Relaxed crystal structures

Gd2Ni2O5 (Cmcm), relaxed in r2SCAN+U:
{"group": "Cmcm", "cell": {"a": 3.763, "b": 6.236, "c": 21.927}, "sites": [["Gd", "4a", 0, 0, 0], ["Gd", "4c", 0, 0.0048, 0.25], ["Ni", "8f", 0, 0.3335, 0.6313], ["O", "4c", 0, 0.6642, 0.25], ["O", "8f", 0, 0.0083, 0.1464], ["O", "8f", 0, 0.3365, 0.5451]]}

Gd2Ni2O5 (Pnma), relaxed in r2SCAN+U:
{"group": "Pnma", "cell": {"a": 5.569, "b": 15.14, "c": 5.415}, "sites": [["Gd", "8d", 0.4315, 0.1125, 0.003], ["Ni", "4a", 0, 0, 0], ["Ni", "4c", 0.9285, 0.25, 0.9607], ["O", "8d", 0.3047, 0.9747, 0.1935], ["O", "8d", 0.0275, 0.1367, 0.0932], ["O", "4c", 0.575, 0.25, 0.8796]]}

Gd2Ni2O5 (Pmc21), relaxed in r2SCAN+U:
{"group": "Pmc2_1", "cell": {"a": 7.227, "b": 5.423, "c": 5.669}, "sites": [["Gd", "2a", 0, 0.7398, 0.06], ["Gd", "2b", 0.5, 0.7899, 0.9229], ["Ni", "4c", 0.2484, 0.7517, 0.4944], ["O", "2a", 0, 0.8632, 0.4468], ["O", "4c", 0.2305, 0.4439, 0.3009], ["O", "4c", 0.3126, 0.0503, 0.6952]]}

Gd2Ni2O5 (P-1), relaxed in r2SCAN+U:
{"group": "P-1", "cell": {"a": 5.903, "b": 6.015, "c": 25.766, "alpha": 92.56, "beta": 86.75, "gamma": 90}, "sites": [["Gd", "2i", 0.9921, 0.7203, 0.0463], ["Gd", "2i", 0.485, 0.2203, 0.0463], ["Gd", "2i", 0.9663, 0.2793, 0.1192], ["Gd", "2i", 0.4747, 0.7792, 0.1192], ["Gd", "2i", 0.4409, 0.2172, 0.2136], ["Gd", "2i", 0.9532, 0.7175, 0.2137], ["Gd", "2i", 0.4308, 0.7785, 0.284], ["Gd", "2i", 0.9284, 0.2785, 0.2838], ["Ni", "2i", 0.1731, 0.1047, 0.3737], ["Ni", "2i", 0.1421, 0.6048, 0.3737], ["Ni", "2i", 0.6524, 0.0998, 0.383], ["Ni", "2i", 0.6606, 0.5994, 0.3827], ["Ni", "2i", 0.8892, 0.3655, 0.4596], ["Ni", "2i", 0.8878, 0.8692, 0.4598], ["Ni", "2i", 0.3826, 0.3691, 0.4593], ["Ni", "2i", 0.383, 0.8652, 0.459], ["O", "2i", 0.8441, 0.355, 0.0348], ["O", "2i", 0.6387, 0.855, 0.0348], ["O", "2i", 0.2679, 0.5008, 0.0828], ["O", "2i", 0.1911, 1.0009, 0.0828], ["O", "2i", 0.8291, 0.6508, 0.1322], ["O", "2i", 0.6056, 0.1508, 0.1322], ["O", "2i", 0.3131, 0.8409, 0.1998], ["O", "2i", 0.088, 0.341, 0.1998], ["O", "2i", 0.7232, 0.9951, 0.2497], ["O", "2i", 0.6531, 0.4951, 0.2496], ["O", "2i", 0.2488, 0.1085, 0.2938], ["O", "2i", 0.1053, 0.6087, 0.2939], ["O", "2i", 0.899, 0.3441, 0.3773], ["O", "2i", 0.8954, 0.8578, 0.381], ["O", "2i", 0.4169, 0.3578, 0.3808], ["O", "2i", 0.415, 0.844, 0.3771], ["O", "2i", 0.1368, 0.1164, 0.4574], ["O", "2i", 0.1335, 0.617, 0.4581], ["O", "2i", 0.635, 0.1182, 0.4612], ["O", "2i", 0.6372, 0.6176, 0.4607]]}

Gd2Ni2O5 (R32), relaxed in r2SCAN+U:
{"group": "R32", "cell": {"a": 5.853, "c": 83.46}, "sites": [["Gd", "6c", 0, 0, 0.7303], ["Gd", "6c", 0, 0, 0.0853], ["Gd", "6c", 0, 0, 0.4279], ["Gd", "6c", 0, 0, 0.7826], ["Gd", "6c", 0, 0, 0.1254], ["Gd", "6c", 0, 0, 0.4799], ["Gd", "6c", 0, 0, 0.8227], ["Ni", "3a", 0, 0, 0], ["Ni", "9d", 0.5005, 0, 0], ["Ni", "6c", 0, 0, 0.6958], ["Ni", "18f", 0.1657, 0.3454, 0.0293], ["Ni", "6c", 0, 0, 0.3926], ["O", "6c", 0, 0, 0.3473], ["O", "18f", 0.8351, 0.6718, 0.0148], ["O", "18f", 0.4819, 0.487, 0.0427], ["O", "18f", 0.6263, 0.6685, 0.0745], ["O", "18f", 0.7081, -0.0003, 0.1053], ["O", "18f", 0.9576, 0.3329, 0.136], ["O", "9e", 0.709, 0, 0.5]]}

Gd2Ni2O5 (Pna21), relaxed in r2SCAN+U:
{"group": "Pna2_1", "cell": {"a": 10.76, "b": 3.584, "c": 12.408}, "sites": [["Gd", "4a", 0.2052, 0.1898, 0], ["Gd", "4a", 0.0464, 0.2023, 0.3205], ["Ni", "4a", 0.9875, 0.6666, 0.1077], ["Ni", "4a", 0.2653, 0.6593, 0.2097], ["O", "4a", 0.1835, 0.7064, 0.3472], ["O", "4a", 0.3277, 0.6832, 0.0637], ["O", "4a", 0.1253, 0.4083, 0.1596], ["O", "4a", 0.4262, 0.7985, 0.2526], ["O", "4a", 0.4313, 0.1989, 0.4696]]}

Gd2Ni2O5 (P21/c), relaxed in r2SCAN+U:
{"group": "P2_1/c", "cell": {"a": 26.419, "b": 5.849, "c": 5.909, "beta": 96.43}, "sites": [["Gd", "4e", 0.0453, -0.0015, 0.7362], ["Gd", "4e", 0.1204, 1.0066, 0.3189], ["Gd", "4e", 0.2065, 0.5061, 0.2923], ["Gd", "4e", 0.2957, 0.5374, 0.8886], ["Ni", "4e", 0.3432, 0.0162, 0.9219], ["Ni", "4e", 0.4209, 0.2495, 0.7105], ["Ni", "4e", 0.4193, 0.7506, 0.7096], ["Ni", "2b", 0.5, 0, 0], ["Ni", "2d", 0.5, 0, 0.5], ["O", "4e", 0.0348, 0.8619, 0.3602], ["O", "4e", 0.0826, 0.2874, 0.5272], ["O", "4e", 0.1291, 0.8593, 0.6981], ["O", "4e", 0.1996, 0.3505, 0.9302], ["O", "4e", 0.2425, 0.7867, 0.0863], ["O", "4e", 0.3223, 0.2443, 0.6627], ["O", "4e", 0.3429, 0.7529, 0.6706], ["O", "4e", 0.419, 0.0061, 0.96], ["O", "4e", 0.4219, 0.0067, 0.4605], ["O", "4e", 0.5005, 0.25, 0.7503]]}

Gd2Ni2O5 (P-1), relaxed in r2SCAN+U:
{"group": "P-1", "cell": {"a": 5.898, "b": 5.941, "c": 30.602, "alpha": 89.65, "beta": 84.17, "gamma": 119.7}, "sites": [["Gd", "2i", 0.2285, 0.6092, 0.1751], ["Gd", "2i", 0.511, 0.2763, 0.2427], ["Gd", "2i", 0.8255, 0.9198, 0.2598], ["Gd", "2i", 0.1305, 0.5709, 0.3203], ["Gd", "2i", 0.4393, 0.2222, 0.3496], ["Gd", "2i", 0.736, 0.872, 0.4031], ["Gd", "2i", 0.0499, 0.5265, 0.4304], ["Gd", "2i", 0.3432, 0.1725, 0.4873], ["Ni", "1a", 0, 0, 0], ["Ni", "1d", 0.5, 0, 0], ["Ni", "1c", 0, 0.5, 0], ["Ni", "1e", 0.5, 0.5, 0], ["Ni", "2i", 0.6133, 0.3109, 0.0805], ["Ni", "2i", 0.1118, 0.3092, 0.0778], ["Ni", "2i", 0.609, 0.7964, 0.0798], ["Ni", "2i", 0.1046, 0.7972, 0.0798], ["Ni", "2i", 0.2062, 0.096, 0.153], ["Ni", "2i", 0.7448, 0.1184, 0.1532], ["O", "2i", 0.3076, 0.6558, 0.0397], ["O", "2i", 0.8044, 0.6515, 0.0398], ["O", "2i", 0.3063, 0.1498, 0.0398], ["O", "2i", 0.8022, 0.1505, 0.0394], ["O", "2i", 0.9206, 0.9677, 0.116], ["O", "2i", 0.4266, 0.9598, 0.1205], ["O", "2i", 0.9214, 0.4546, 0.1183], ["O", "2i", 0.3956, 0.4391, 0.1194], ["O", "2i", 0.1859, 0.9425, 0.209], ["O", "2i", 0.8707, 0.2472, 0.2082], ["O", "2i", 0.5295, 0.6357, 0.2155], ["O", "2i", 0.175, 0.2307, 0.2942], ["O", "2i", 0.491, 0.9647, 0.2945], ["O", "2i", 0.7709, 0.5458, 0.293], ["O", "2i", 0.3786, 0.5483, 0.3755], ["O", "2i", 0.0902, 0.8362, 0.376], ["O", "2i", 0.8008, 0.262, 0.376], ["O", "2i", 0.4067, 0.8517, 0.4582], ["O", "2i", 0.694, 0.5586, 0.4583], ["O", "2i", 0.9876, 0.1384, 0.4581]]}

Gd2Ni2O5 (Pbam), relaxed in r2SCAN+U:
{"group": "Pbam", "cell": {"a": 5.713, "b": 9.616, "c": 7.802}, "sites": [["Gd", "4g", 0.1468, 0.1503, 0], ["Gd", "4h", 0.2326, 0.1273, 0.5], ["Ni", "8i", 0.2167, 0.3821, 0.2489], ["O", "4e", 0, 0, 0.3054], ["O", "4g", 0.2383, 0.9196, 0], ["O", "4h", 0.1421, 0.37, 0.5], ["O", "8i", 0.1054, 0.7008, 0.2185]]}

Gd2Ni2O5 (Pbam), relaxed in r2SCAN+U:
{"group": "Pbam", "cell": {"a": 5.729, "b": 9.456, "c": 3.879}, "sites": [["Gd", "4g", 0.154, 0.1417, 0], ["Ni", "4h", 0.2059, 0.3865, 0.5], ["O", "2b", 0, 0, 0.5], ["O", "4g", 0.2336, 0.3939, 0], ["O", "4h", 0.1175, 0.696, 0.5]]}

Gd2Ni2O5 (Pnnm), relaxed in r2SCAN+U:
{"group": "Pnnm", "cell": {"a": 5.728, "b": 9.555, "c": 7.949}, "sites": [["Gd", "4g", 0.1923, 0.1315, 0], ["Gd", "4g", 0.2645, 0.6227, 0], ["Ni", "8h", 0.2298, 0.3728, 0.2469], ["O", "4e", 0, 0, 0.3009], ["O", "4g", 0.1446, 0.3814, 0], ["O", "4g", 0.2094, 0.8836, 0], ["O", "8h", 0.1022, 0.6877, 0.2754]]}

Gd2Ni2O5 (P21/m), relaxed in r2SCAN+U:
{"group": "P2_1/m", "cell": {"a": 5.255, "b": 7.389, "c": 5.568, "beta": 90.72}, "sites": [["Gd", "2e", 0.9766, 0.25, 0.0799], ["Gd", "2e", 0.5277, 0.25, 0.5641], ["Ni", "2c", 0, 0, 0.5], ["Ni", "2b", 0.5, 0, 0], ["O", "2e", 0.1109, 0.25, 0.4762], ["O", "4f", 0.6817, 0.0534, 0.2821], ["O", "4f", 0.7874, 0.0506, 0.8174]]}

Gd2Ni2O5 (P21/m), relaxed in r2SCAN:
{"group": "P2_1/m", "cell": {"a": 5.227, "b": 7.375, "c": 5.551, "beta": 90.51}, "sites": [["Gd", "2e", 0.9797, 0.25, 0.08], ["Gd", "2e", 0.5282, 0.25, 0.5663], ["Ni", "2c", 0, 0, 0.5], ["Ni", "2b", 0.5, 0, 0], ["O", "2e", 0.1083, 0.25, 0.4789], ["O", "4f", 0.6821, 0.0523, 0.2823], ["O", "4f", 0.7891, 0.0494, 0.8166]]}

Gd2Ni2O5 (P21/m), relaxed in r2SCAN+U:
{"group": "P2_1/m", "cell": {"a": 6.765, "b": 4.029, "c": 8.422, "beta": 90.32}, "sites": [["Gd", "2e", 0.0559, 0.25, 0.3278], ["Gd", "2e", 0.3881, 0.25, 0.6619], ["Ni", "2e", 0.4411, 0.25, 0.1178], ["Ni", "2e", 0.8419, 0.25, 0.9977], ["O", "2e", 0.0556, 0.25, 0.609], ["O", "2e", 0.1362, 0.25, 0.0607], ["O", "2e", 0.3909, 0.25, 0.3841], ["O", "2e", 0.5716, 0.25, 0.8944], ["O", "2e", 0.7291, 0.25, 0.2169]]}
